Relaxed surfaces of Ta3Si (P42/n)

Miller indices refer to the conventional cell with roughly a = 10.2 Å, c = 5.2 Å. A slab's termination, or an adsorbate's site, needn't be the most stable one. Unless it was free, the lattice is the bulk crystal's, which may come from another functional.

A (110) slab (8 Si and 24 Ta atoms), relaxed in r2SCAN:
32
Lattice="5.1936 0 0 0 14.3799 0 0 0 20.6614" pbc="T T F"
Ta 4.032 3.335 7.724
Si 0.22 5.475 7.731
Ta 1.162 10.525 7.724
Si 4.974 12.665 7.731
Ta 2.801 5.884 7.809
Ta 2.393 13.074 7.809
Ta 0.123 0.824 8.198
Ta 5.071 8.014 8.198
Si 2.711 1.225 8.325
Si 2.483 8.415 8.325
Ta 1.431 3.468 8.94
Ta 3.763 10.658 8.94
Ta 1.418 6.423 10.061
Ta 3.775 13.613 10.061
Ta 4.089 4.977 10.175
Ta 1.104 12.167 10.175
Ta 4.089 2.213 10.487
Ta 1.104 9.403 10.487
Ta 1.418 0.767 10.6
Ta 3.775 7.957 10.6
Ta 1.431 3.722 11.722
Ta 3.763 10.912 11.722
Si 2.711 5.965 12.336
Si 2.483 13.155 12.336
Ta 0.123 6.366 12.464
Ta 5.071 13.556 12.464
Ta 2.801 1.306 12.852
Si 0.22 1.715 12.931
Ta 4.032 3.855 12.937
Ta 2.393 8.496 12.852
Si 4.974 8.905 12.931
Ta 1.162 11.045 12.937
